Relaxed surfaces of OCa4As2 (I4/mmm)

Miller indices refer to the conventional cell with roughly a = 4.5 Å, c = 15.4 Å. A slab's termination, or an adsorbate's site, needn't be the most stable one. Unless it was free, the lattice is the bulk crystal's, which may come from another functional.

A (001) slab (4 As, 8 Ca and 2 O atoms), relaxed in r2SCAN:
14
Lattice="4.5345 0 0 0 4.5345 0 0 0 27.9856" pbc="T T F"
Ca 0 0 7.601
As 2.267 2.267 7.995
O 0 0 10.048
Ca 2.267 0 10.114
Ca 0 2.267 10.114
As 2.267 2.267 12.251
Ca 0 0 12.791
Ca 2.267 2.267 15.194
As 0 0 15.735
Ca 2.267 0 17.872
Ca 0 2.267 17.872
O 2.267 2.267 17.938
As 0 0 19.99
Ca 2.267 2.267 20.384

A (101) slab (8 As, 16 Ca and 4 O atoms), relaxed in r2SCAN with the first 14 atoms held:
28
Lattice="4.5345 0 0 -2.2672 8.0214 0 0 0 31.6734" pbc="T T F"
Ca 0 6.74 11.86
O 2.267 6.74 11.86
Ca 0 1.246 12.605
As 0 4.076 13.438
Ca 2.267 6.099 14.034
As 2.267 0.1 14.63
Ca 2.267 2.93 15.464
Ca 0 5.458 16.209
O 2.267 5.458 16.209
Ca 2.267 7.986 16.954
As 0 2.795 17.788
Ca 2.267 4.817 18.384
As 0 6.84 18.98
Ca 2.267 1.648 19.814
Ca 0 7.935 7.522
O 0 0.463 7.629
Ca 0 2.435 8.723
As 0 5.343 9.162
Ca 2.267 7.207 9.586
As 2.267 1.375 10.317
Ca 2.267 4.255 11.162
Ca 0 4.119 20.58
O 2.267 4.087 20.586
Ca 2.267 6.666 21.197
As 0 1.528 22.249
Ca 2.267 3.783 22.913
As 0 5.618 23.067
Ca 2.267 0.254 23.581

A (110) slab (8 As, 16 Ca and 4 O atoms), relaxed in r2SCAN:
28
Lattice="6.4127 0 0 -3.2064 7.6943 0 0 0 27.8455" pbc="T T F"
Ca 4.478 0 7.811
O 6.266 0 9.066
As 3.327 2.196 9.216
As 0.121 5.498 9.216
Ca 0.039 2.603 9.356
Ca 3.246 5.091 9.356
Ca 1.741 0 10.406
Ca 4.923 0 10.893
O 3.181 0 12.306
As 0.023 2.121 12.346
Ca 3.203 2.603 12.341
Ca -0.004 5.092 12.341
As 3.23 5.573 12.346
Ca 1.497 0 13.786
Ca 4.703 0 14.06
O 6.387 0 15.54
As 3.23 2.121 15.499
Ca -0.004 2.603 15.505
Ca 3.203 5.092 15.505
As 0.023 5.573 15.499
Ca 1.716 0 16.953
Ca 4.947 0 17.44
Ca 3.246 2.603 18.489
Ca 0.039 5.091 18.489
As 0.121 2.196 18.629
As 3.327 5.498 18.629
O 3.059 0 18.779
Ca 1.271 0 20.034

A (103) slab (16 As, 32 Ca and 8 O atoms), relaxed in r2SCAN:
56
Lattice="9.069 0 0 -2.2672 10.2697 0 0 0 28.6095" pbc="T T F"
Ca 0.017 1.675 7.639
Ca 4.536 4.581 8.142
Ca 0.017 4.992 8.116
As 6.928 3.107 8.741
As 2.16 3.098 8.771
Ca 6.658 0.028 9.139
Ca 2.401 -0.001 9.201
O -0.01 0.228 9.189
O 4.54 0.177 9.527
As 4.525 7.013 9.581
As 0.009 7.198 9.657
Ca 6.76 8.674 10.655
Ca 2.311 8.617 10.781
Ca 0.001 1.846 11.047
Ca 2.263 5.247 11.005
Ca 6.812 5.289 10.984
Ca 4.527 1.806 11.057
As 2.235 0.095 12.297
As 6.833 0.073 12.276
Ca -0.008 7.333 12.605
O 2.27 7.267 12.642
Ca 4.544 7.275 12.608
O 6.8 7.266 12.563
As 0.001 4.167 12.916
As 4.534 4.163 12.915
Ca 6.798 9.277 14.249
Ca 6.797 2.289 14.314
Ca 2.249 5.756 14.318
Ca 6.82 5.774 14.292
Ca 2.272 9.241 14.295
Ca 2.271 2.253 14.36
As -0.001 7.362 15.694
As 4.535 7.367 15.694
Ca 0.008 4.196 16.004
O 2.269 4.264 16.046
Ca 4.525 4.254 16.002
O 6.799 4.263 15.968
As 0.032 1.165 16.313
As 4.504 1.187 16.333
Ca 2.257 6.24 17.626
Ca 6.806 6.282 17.605
Ca -0.001 9.684 17.563
Ca 4.542 9.724 17.552
Ca 6.758 2.912 17.828
Ca 2.309 2.856 17.954
As -0.009 4.332 18.952
As 4.544 4.517 19.028
O 6.796 1.083 19.083
O 2.277 1.032 19.42
Ca -0.134 1.261 19.409
Ca 4.678 1.232 19.47
As 6.909 8.432 19.839
As 2.141 8.423 19.868
Ca -0.017 6.537 20.493
Ca 4.533 6.949 20.468
Ca -0.017 9.854 20.97

A (101) slab (16 As, 32 Ca and 8 O atoms), relaxed in r2SCAN:
56
Lattice="4.5345 0 0 0 16.0428 0 0 0 32.4184" pbc="T T F"
Ca 2.267 15.931 7.521
O 0 0.404 7.632
Ca 0 2.38 8.747
Ca 2.267 10.669 8.85
As 2.267 13.397 9.193
As 0 5.164 9.334
Ca 2.267 7.022 9.435
Ca 0 15.222 9.611
As 0 9.388 10.131
As 2.267 1.3 10.343
Ca 2.267 4.158 11.191
Ca 0 12.267 11.262
Ca 0 6.725 11.776
O 2.267 6.822 11.787
O 0 14.716 11.88
Ca 2.267 14.749 11.882
Ca 2.267 9.18 12.541
Ca 0 1.195 12.634
As 2.267 12.053 13.447
As 0 4.054 13.496
Ca 2.267 6.124 13.996
Ca 0 14.112 14.073
As 2.267 0.078 14.643
As 0 8.133 14.578
Ca 2.267 2.929 15.437
Ca 0 10.941 15.476
Ca 0 5.491 16.18
O 2.267 5.536 16.199
O 0 13.401 16.219
Ca 2.267 13.447 16.239
Ca 2.267 7.997 16.942
Ca 0 16.009 16.982
As 0 2.816 17.775
As 2.267 10.804 17.841
Ca 2.267 4.826 18.346
Ca 0 12.814 18.422
As 2.267 14.883 18.922
As 0 6.884 18.971
Ca 2.267 1.699 19.784
Ca 0 9.757 19.877
Ca 0 4.189 20.537
O 2.267 4.221 20.538
O 0 12.116 20.631
Ca 2.267 12.213 20.642
Ca 2.267 6.67 21.156
Ca 0 14.78 21.227
As 0 1.594 22.075
As 2.267 9.55 22.288
Ca 2.267 3.715 22.807
Ca 0 11.915 22.983
As 2.267 13.773 23.084
As 0 5.541 23.226
Ca 0 8.269 23.568
Ca 2.267 0.515 23.672
O 2.267 2.491 24.786
Ca 0 3.006 24.898

A (103) slab (16 As, 32 Ca and 8 O atoms), relaxed in r2SCAN:
56
Lattice="9.069 0 0 -2.2672 10.2697 0 0 0 28.7033" pbc="T T F"
Ca 6.816 3.472 7.982
Ca -0.078 8.993 8.046
Ca 2.362 5.675 8.236
O 2.275 0.7 8.916
Ca 4.448 1.28 9.141
As 0.147 4.216 9.116
Ca 0.093 1.291 9.17
O 6.813 1.579 9.206
As 4.46 4.17 9.222
As 2.245 8.26 9.517
As 6.821 8.367 9.663
Ca 4.539 9.936 10.648
Ca 4.758 6.517 10.905
Ca -0.172 6.464 10.956
Ca -0.012 10.02 11.011
Ca 2.262 3.291 11.149
Ca 6.805 3.067 11.18
As 4.516 1.295 12.288
As 0.032 1.356 12.335
Ca 2.276 8.445 12.568
O 4.535 8.537 12.551
O 0.004 8.546 12.716
Ca 6.794 8.586 12.668
As 2.244 5.437 13.039
As 6.811 5.424 12.994
Ca 6.748 0.239 14.263
Ca 4.479 3.595 14.313
Ca 4.533 7.035 14.32
Ca 2.323 0.185 14.39
Ca 0.054 3.541 14.44
Ca 0.002 7.015 14.384
As 2.291 8.612 15.664
As 6.793 8.625 15.709
O 4.531 5.504 15.987
Ca 6.81 5.464 16.035
Ca 2.258 5.605 16.135
O -0.001 5.513 16.152
As 6.77 2.424 16.368
As 2.286 2.485 16.415
Ca -0.003 0.712 17.523
Ca 4.539 0.488 17.555
Ca 4.546 4.029 17.692
Ca 4.706 7.585 17.747
Ca -0.223 7.532 17.798
Ca -0.004 4.113 18.055
As 6.782 5.682 19.04
As 2.29 5.789 19.186
O -0.012 2.201 19.497
Ca 6.709 2.489 19.533
As 0.074 9.88 19.481
Ca 2.354 2.5 19.563
As 4.388 9.833 19.587
O 4.527 3.08 19.787
Ca 2.172 8.375 20.467
Ca -0.014 0.308 20.721
Ca 4.613 5.057 20.657

A (213) slab (24 As, 48 Ca and 12 O atoms), relaxed in r2SCAN:
84
Lattice="10.1394 0 0 -2.0279 16.5475 0 0 0 26.3352" pbc="T T F"
Ca 1.758 0.007 7.528
Ca 2.457 13.308 7.94
Ca 3.249 4.981 8.148
As 5.846 6.015 8.444
Ca 5.095 0.082 8.524
Ca 3.909 8.316 8.491
As 5.022 14.415 8.467
As 3.14 2.253 8.627
O 9.095 7.871 8.673
As 2.402 10.748 8.716
O -1.972 16.323 8.651
Ca 7.197 8.573 9.193
Ca 8.22 0.438 9.321
Ca 9.119 5.953 9.536
Ca 7.98 14.239 9.576
Ca 5.119 11.629 9.66
Ca 6.144 3.413 9.752
Ca 0.222 9.138 9.761
As 0.999 14.982 9.861
O 6.14 0.99 10.219
As 2.093 6.683 10.222
O 5.114 9.193 10.168
Ca 0.947 0.923 10.396
As 8.077 11.418 10.482
As 9.085 3.132 10.667
Ca 0.979 12.18 11.184
Ca 4.059 1.189 11.316
Ca 5.091 6.562 11.344
Ca 3.088 9.447 11.288
Ca 4.142 14.844 11.376
Ca 1.938 4.008 11.454
As 8.062 7.399 12.084
Ca 6.145 9.725 12.128
O 1.036 9.88 12.061
As 7.095 15.716 12.125
O 2.02 1.482 12.283
Ca 7.167 1.476 12.266
As 5.038 3.812 12.488
As 4.097 12.149 12.523
Ca -1.006 10.08 12.943
Ca 0.959 7.324 13.053
Ca 7.172 12.875 13.1
Ca -0.075 15.674 13.235
Ca 8.167 4.678 13.282
Ca -0.008 1.922 13.392
As 4.087 8.19 13.847
As 3.001 16.4 13.812
Ca 1.959 10.526 14.07
O 7.106 10.52 14.052
Ca 2.98 2.276 14.207
As 0.002 12.833 14.21
O 8.09 2.122 14.274
As 1.064 4.603 14.251
Ca 7.187 7.993 14.881
Ca 6.038 2.555 15.047
Ca 4.034 5.439 14.992
Ca 5.066 10.813 15.019
Ca 2.956 13.705 14.959
Ca 6.119 16.369 15.151
As 0.041 8.869 15.668
As 1.049 0.583 15.853
Ca 8.178 11.078 15.939
As 7.033 5.319 16.113
O 2.986 11.011 16.116
O 4.012 2.808 16.167
As 6.099 13.567 16.475
Ca 8.903 2.864 16.575
Ca 2.982 8.588 16.583
Ca 4.006 0.373 16.675
Ca 0.006 6.048 16.799
Ca -0.883 14.31 16.759
Ca 0.905 11.563 17.014
Ca 1.929 3.429 17.142
As 6.724 1.254 17.62
O 0.03 4.13 17.662
As 5.985 9.749 17.708
O -1.069 12.226 17.684
Ca 5.216 3.686 17.844
Ca 4.03 11.92 17.811
As 3.279 5.987 17.892
As 2.076 14.134 17.868
Ca 5.877 7.021 18.187
Ca 4.641 15.241 18.395
Ca 7.368 11.994 18.807

A (316) slab (36 As, 72 Ca and 18 O atoms), relaxed in r2SCAN:
126
Lattice="12.3179 0 0 4.6047 20.5237 0 0 0 26.2844" pbc="T T F"
O 16.437 20.459 7.809
As 8.899 20.2 7.861
Ca 11.139 1.928 8.036
Ca 3.321 4.905 8.035
As 6.522 9.966 7.974
Ca 5.996 7.142 8.141
Ca 13.416 12.433 8.122
Ca 5.642 15.185 8.134
Ca 8.318 17.429 8.092
Ca 1.522 0.143 8.65
As 5.961 4.158 8.631
As 8.333 14.386 8.645
As 1.381 3.238 9.007
O 9.649 3.306 8.992
As 3.631 13.455 9.008
O 11.994 13.668 8.986
Ca 8.909 8.893 9.135
Ca 3.935 10.446 9.124
Ca 15.601 19.035 9.134
Ca 11.234 19.192 9.113
Ca 8.586 5.212 9.189
Ca 10.917 15.605 9.204
Ca 13.192 8.373 9.385
As 3.508 7.395 9.736
Ca 4.346 1.928 9.797
Ca 6.754 12.244 9.847
As 5.853 17.611 9.767
O 7.47 7.205 9.885
O 9.776 17.472 9.873
As 10.999 6.943 10.241
Ca 10.497 12.534 10.243
Ca 8.273 2.173 10.327
As 13.419 17.271 10.275
Ca 11.188 3.893 10.477
Ca 13.449 14.309 10.57
Ca 8.357 19.19 10.649
Ca 6.114 8.873 10.746
As 13.268 10.892 10.728
As 10.931 0.776 11.105
O 2.473 0.35 11.239
Ca 5.716 5.396 11.329
O 4.742 10.584 11.265
Ca 7.987 15.788 11.303
Ca 3.989 15.947 11.329
Ca 1.775 5.428 11.36
As 6.365 0.214 11.593
As 8.719 10.492 11.624
Ca 1.242 2.134 11.703
Ca 3.572 12.472 11.772
Ca 8.551 7.261 11.921
Ca 10.865 17.64 11.913
O 12.42 4.07 12.413
As 8.491 4.328 12.365
Ca 3.203 9.095 12.447
As 10.829 14.567 12.377
Ca 5.479 19.442 12.37
Ca 11.388 9.114 12.524
O 14.592 14.244 12.516
Ca 13.742 19.516 12.553
As 6.106 13.99 12.731
As 3.825 3.737 12.8
Ca 3.756 0.66 13.142
Ca 11.081 5.742 13.104
Ca 6.058 10.922 13.142
Ca 13.354 16.102 13.18
As 8.291 18.107 13.484
As 6.01 7.854 13.554
Ca 10.692 2.328 13.731
O 9.843 7.6 13.769
Ca 8.913 12.749 13.837
Ca 13.047 12.73 13.76
Ca 6.638 2.402 13.914
As 13.605 7.277 13.908
As 15.943 17.516 13.92
O 12.014 17.774 13.871
Ca 1.252 4.204 14.371
Ca 3.565 14.583 14.363
Ca 8.544 9.371 14.513
Ca 10.874 19.71 14.582
As 1.147 1.106 14.692
As 3.397 11.352 14.66
Ca 10.342 16.416 14.925
O 5.039 0.97 15.045
Ca 8.127 5.897 14.956
Ca 4.129 6.056 14.981
O 7.374 11.26 15.02
Ca 6.4 16.448 14.956
As 8.899 0.544 15.179
Ca 6.002 12.97 15.539
Ca 3.759 2.654 15.635
As 11.166 10.952 15.556
Ca 10.985 7.535 15.715
Ca 13.246 17.951 15.808
As 11.015 4.573 16.009
Ca 13.937 9.31 16.042
As 13.435 14.901 16.043
Ca 16.161 19.671 15.957
O 2.34 4.372 16.412
Ca 5.362 9.6 16.437
O 4.647 14.639 16.399
As 6.264 4.233 16.517
As 8.608 14.449 16.548
Ca 7.77 19.915 16.488
Ca 11.242 13.471 16.899
Ca 13.517 6.239 17.08
Ca 3.207 12.951 17.149
Ca 15.848 16.632 17.096
Ca 0.883 2.652 17.172
Ca 8.833 2.809 17.15
Ca 8.181 11.398 17.16
O 12.44 8.176 17.298
As 8.485 8.389 17.276
O 14.785 18.538 17.293
As 10.736 18.606 17.277
Ca 5.989 1.177 17.635
As 3.784 7.458 17.64
As 6.156 17.686 17.653
Ca 6.12 14.701 18.143
Ca 3.799 4.415 18.192
Ca 6.474 6.659 18.15
Ca 11.018 9.411 18.162
Ca 8.796 16.939 18.25
Ca 13.295 19.916 18.248
As 5.594 11.878 18.311
As 3.217 1.644 18.423
O 7.998 1.384 18.476

A (112) slab (16 As, 32 Ca and 8 O atoms), relaxed in r2SCAN:
56
Lattice="8.3357 0 0 0 12.8255 0 0 0 26.8587" pbc="T T F"
O 0.389 0 7.767
Ca 2.372 0 8.466
As 1.821 3.467 8.568
As 1.821 9.359 8.568
Ca 7.791 1.588 8.737
Ca 7.791 11.238 8.737
Ca 2.559 6.413 8.875
Ca 7.693 4.801 9.087
Ca 7.693 8.024 9.087
As 5.112 0 9.662
Ca 4.465 3.15 9.71
As 5.251 6.413 9.677
Ca 4.465 9.675 9.71
O 6.82 3.214 10.27
O 6.82 9.612 10.27
As 0.71 0 11.307
As 0.643 6.413 11.316
Ca 1.234 3.185 11.525
Ca 1.234 9.641 11.525
Ca 6.504 1.569 11.823
Ca 6.504 11.256 11.823
Ca 6.418 4.795 11.985
Ca 6.418 8.03 11.985
Ca 3.458 0 12.39
Ca 3.411 6.413 12.574
As 3.918 3.206 12.713
As 3.918 9.62 12.713
O 5.928 0 13.4
O 5.81 6.413 13.458
As 7.82 3.207 14.146
As 7.82 9.619 14.146
Ca 8.327 0 14.284
Ca 8.279 6.413 14.468
Ca 5.32 1.618 14.874
Ca 5.32 11.208 14.874
Ca 5.234 4.843 15.036
Ca 5.234 7.982 15.036
Ca 2.169 3.228 15.334
Ca 2.169 9.598 15.334
As 2.759 0 15.542
As 2.693 6.413 15.552
O 4.918 3.199 16.589
O 4.918 9.627 16.589
Ca 7.273 3.262 17.148
Ca 7.273 9.563 17.148
As 6.487 0 17.181
As 6.626 6.413 17.197
Ca 4.045 1.612 17.772
Ca 4.045 11.214 17.772
Ca 0.843 0 17.984
Ca 3.947 4.825 18.122
Ca 3.947 8.001 18.122
As 1.581 2.946 18.29
As 1.581 9.879 18.29
Ca 1.03 6.413 18.392
O 3.014 6.413 19.091

A (111) slab (28 As, 56 Ca and 14 O atoms), relaxed in r2SCAN with the first 36 atoms held:
98
Lattice="12.8255 0 0 -3.2064 15.7191 0 0 0 26.0063" pbc="T T F"
As 0 9.597 11.079
As 6.413 9.597 11.079
Ca 3.206 10.113 11.187
Ca 9.619 10.113 11.187
Ca 0 12.485 11.681
Ca 6.413 12.485 11.681
As 3.206 13.001 11.788
As 9.619 13.001 11.788
Ca 1.603 7.206 12.218
Ca 4.81 7.206 12.218
Ca 8.016 7.206 12.218
Ca 11.222 7.206 12.218
O 0 15.065 12.218
O 6.413 15.065 12.218
As 0 1.41 12.649
As 6.413 1.41 12.649
Ca 3.206 1.926 12.756
Ca 9.619 1.926 12.756
Ca 0 4.298 13.25
Ca 6.413 4.298 13.25
As 3.206 4.814 13.358
As 9.619 4.814 13.358
O 0 6.879 13.788
O 6.413 6.879 13.788
Ca -1.603 14.738 13.788
Ca 1.603 14.738 13.788
Ca 4.81 14.738 13.788
Ca 8.016 14.738 13.788
As 3.206 8.943 14.218
As 9.619 8.943 14.218
Ca 0 9.459 14.326
Ca 6.413 9.459 14.326
Ca 3.206 11.831 14.82
Ca 9.619 11.831 14.82
As 0 12.347 14.927
As 6.413 12.347 14.927
O 6.464 8.627 7.689
Ca 10.864 0.226 7.75
Ca 4.477 0.396 7.779
Ca 6.743 10.691 7.996
As 2.87 10.132 8.121
As 9.865 10.217 8.169
Ca -0.002 10.947 8.286
Ca 3.274 12.875 8.741
As 6.442 13.55 8.713
As 0.162 13.685 8.744
Ca 9.641 13.125 8.756
Ca 7.965 7.823 8.899
Ca 4.842 8.029 8.864
O 9.444 15.591 8.974
O 6.238 0.329 9.06
Ca 1.607 7.828 9.139
Ca 11.208 7.89 9.139
As 3.199 2.144 9.643
As 9.773 2.103 9.629
Ca 6.437 2.53 9.802
Ca 0.04 2.58 9.812
As -0.008 5.506 10.152
As 6.437 5.444 10.254
Ca 3.337 4.902 10.383
Ca 9.59 4.87 10.393
Ca -1.523 15.445 10.394
Ca 4.88 15.463 10.355
O 3.202 7.32 10.53
O 9.639 7.312 10.53
Ca 1.673 15.382 10.739
Ca 8.072 15.363 10.74
Ca 1.659 6.579 15.263
Ca 8.085 6.559 15.27
O 3.227 14.621 15.476
O 9.618 14.635 15.477
Ca 0.128 1.336 15.629
Ca 6.387 1.34 15.607
Ca 4.891 6.498 15.609
As 3.227 0.782 15.747
Ca 11.293 6.479 15.652
As 9.616 0.718 15.861
Ca 3.247 3.666 16.195
Ca 9.644 3.687 16.212
As 0.132 4.117 16.376
As 6.424 4.088 16.364
O 9.449 5.883 16.944
Ca 4.8 14.051 16.867
Ca 8.023 14.12 16.867
O 3.029 6.332 17.028
Ca -1.566 13.92 17.14
Ca 1.557 14.118 17.11
As 6.577 8.258 17.264
As 0.032 8.391 17.294
Ca 3.226 8.817 17.251
Ca 9.69 9.075 17.263
Ca 6.412 10.997 17.718
As 3.454 11.722 17.839
As 9.287 11.815 17.884
Ca 0.327 11.254 18.012
Ca 7.689 5.83 18.23
Ca 1.239 5.989 18.253
O 0.053 13.319 18.318

A (217) slab (28 As, 56 Ca and 14 O atoms), relaxed in r2SCAN:
98
Lattice="10.1394 0 0 2.0279 20.9359 0 0 0 25.454" pbc="T T F"
Ca 7.122 20.871 7.683
Ca 8.546 11.205 7.776
Ca 8.228 0.842 7.888
O 12.093 20.809 7.877
As 10.309 13.978 8.285
As 8.99 18.86 8.257
As 9.444 3.686 8.428
Ca 5.589 7.685 8.353
As 8.377 8.401 8.375
Ca 6.364 17.762 8.412
Ca 1.071 1.332 8.874
O 6.114 1.293 8.981
Ca 1.853 11.807 9
Ca 2.866 15.149 9.008
Ca 1.94 4.794 9.118
O 7.126 11.671 9.217
Ca 11.943 19.253 9.289
As 3.753 9.604 9.565
As 5.157 20.175 9.645
Ca 10.964 8.631 9.729
Ca 5.133 12.337 9.673
As 4.996 5.16 9.826
As 5.865 15.407 9.777
Ca 4.246 2.165 9.929
Ca 9.314 16.483 9.991
Ca 8.345 6.038 10.058
Ca 7.24 2.893 10.196
Ca 8.121 13.338 10.241
O 3.044 13.196 10.324
O 2.152 2.822 10.45
Ca 7.336 10.006 10.786
Ca 8.29 20.46 10.803
Ca 11.113 13.832 11.241
As 1.998 16.852 11.226
As 9.165 0.556 11.26
Ca 10.182 3.35 11.293
As 10.198 11.018 11.269
As 1.048 6.346 11.427
Ca 4.11 7.49 11.759
O 9.091 14.639 11.847
Ca 5.064 17.927 11.821
O 8.143 4.095 11.986
Ca 4.086 14.519 12.001
Ca 3.09 4.091 12.137
Ca 3.057 11.212 12.144
Ca 2.042 0.766 12.239
As 6.055 12.333 12.634
As 5.122 1.904 12.691
Ca 6.116 4.824 12.731
Ca 7.065 15.269 12.723
As 7.126 7.76 12.82
As 8.059 18.188 12.763
Ca 11.14 19.327 13.215
Ca 10.125 8.881 13.31
Ca 10.091 16.002 13.317
Ca 9.095 5.574 13.453
O 5.038 15.998 13.468
Ca 8.117 2.166 13.633
O 4.09 5.454 13.607
Ca 9.072 12.603 13.695
As 1.994 13.747 14.027
As 1.044 3.241 14.228
Ca 2.068 6.261 14.213
As 2.983 9.075 14.185
Ca 3 16.742 14.161
As 4.016 19.536 14.194
Ca 5.845 10.086 14.668
Ca 6.919 20.568 14.651
O 11.03 17.27 15.003
O 10.137 6.896 15.13
Ca 5.06 6.755 15.213
Ca 5.941 17.2 15.258
Ca 4.837 14.055 15.396
Ca 3.867 3.61 15.463
Ca 8.935 17.927 15.525
As 8.185 14.933 15.628
As 7.316 4.685 15.677
Ca 2.217 11.462 15.725
Ca 8.048 7.756 15.781
As 10.052 20.854 15.809
As 9.429 10.489 15.889
Ca 1.238 0.84 16.165
O 6.055 8.421 16.237
Ca 11.241 15.299 16.336
Ca 10.315 4.944 16.446
Ca 1.189 8.285 16.454
O 7.067 18.8 16.473
Ca 1.971 18.761 16.58
Ca 6.817 2.331 17.042
As 3.738 16.407 17.026
As 4.804 11.692 17.079
Ca 7.592 12.407 17.101
As 4.191 1.233 17.196
As 2.872 6.115 17.169
Ca 4.953 19.251 17.566
O 3.116 20.22 17.577
Ca 4.635 8.887 17.678
Ca 8.087 20.158 17.771

A (114) slab (10 As, 20 Ca and 5 O atoms), relaxed in r2SCAN:
35
Lattice="6.4127 0 0 3.2064 10.0163 0 0 0 27.3354" pbc="T T F"
Ca 1.146 1.22 7.504
As 6.486 3.723 7.752
Ca 3.471 3.947 8.25
O 0.072 0.122 8.92
Ca 6.531 5.68 9.773
Ca 8.031 9.011 9.756
As 3.243 6.267 9.937
As 3.136 1.48 10.005
Ca 4.712 8.957 10.07
Ca 6.287 1.967 10.358
O 6.458 7.811 10.977
Ca 3.165 3.829 12.016
As 6.427 4.213 12.418
Ca 4.85 6.891 12.426
Ca 8.067 6.961 12.403
As 3.198 9.557 12.569
Ca 3.26 0.007 12.89
O 3.227 5.911 13.668
Ca 6.466 1.798 14.445
As 3.198 2.264 14.767
Ca 1.654 4.86 14.932
Ca 4.85 4.931 14.91
As 6.427 7.608 14.917
Ca 3.165 7.993 15.319
O 6.458 4.01 16.358
Ca 6.287 9.854 16.978
As 6.343 0.325 17.331
Ca 4.712 2.864 17.266
As 3.243 5.554 17.398
Ca 1.618 2.81 17.579
Ca 6.531 6.141 17.562
O 3.278 1.683 18.416
Ca 3.471 7.874 19.085
As 6.486 8.098 19.583
Ca 4.352 0.585 19.832
